Relaxed structures from a DFT study of gaseous AlH2(NEtMe); name: (ethylmethylamido)dihydridoaluminium

They can include metastable forms and fragments. An ion may have rearranged or come apart. Learned potentials proposed many of the starting structures.

The neutral form of AlH2(NEtMe) (1 Al, 3 C, 10 H and 1 N atoms, singlet), relaxed in ωB97X-D3(BJ):
15
pbc="F F F"
Al 1.678 0.851 -1.206
H 1.526 1.782 -2.479
H 3.049 0.577 -0.46
C -0.458 -0.262 1.816
C 0.246 -0.825 0.582
N 0.224 0.059 -0.578
C -1.09 0.219 -1.179
H -0.002 0.694 2.12
H -0.38 -0.965 2.661
H -1.529 -0.084 1.632
H 1.299 -1.037 0.836
H -0.21 -1.798 0.311
H -1.81 0.713 -0.502
H -1.02 0.835 -2.089
H -1.521 -0.759 -1.467

The cation of AlH2(NEtMe) (1 Al, 3 C, 10 H and 1 N atoms, charge +1, doublet), relaxed in ωB97X-D3(BJ):
15
pbc="F F F"
Al 0.873 1.344 -0.934
H 1.834 0.768 -2.022
H 0.61 2.723 -0.252
C 1.259 -0.234 1.264
C -0.04 -0.781 0.686
N -0.462 0.038 -0.43
C -1.769 -0.187 -0.987
H 2.062 -0.201 0.496
H 1.659 -0.887 2.052
H 1.117 0.761 1.718
H 0.08 -1.816 0.31
H -0.853 -0.823 1.435
H -2.514 0.314 -0.337
H -1.847 0.243 -1.996
H -2.011 -1.262 -1.004

The anion of AlH2(NEtMe) (1 Al, 3 C, 10 H and 1 N atoms, charge -1, doublet), relaxed in ωB97X-D3(BJ):
15
pbc="F F F"
Al 1.639 1.19 -1.01
H 1.521 1.588 -2.592
H 3.025 0.425 -0.601
C -0.45 -0.289 1.821
C 0.26 -0.809 0.561
N 0.223 0.071 -0.579
C -1.085 0.238 -1.151
H -0.018 0.678 2.124
H -0.345 -1.001 2.661
H -1.528 -0.136 1.646
H 1.318 -1.003 0.812
H -0.182 -1.801 0.297
H -1.814 0.772 -0.498
H -1.013 0.82 -2.085
H -1.552 -0.743 -1.406
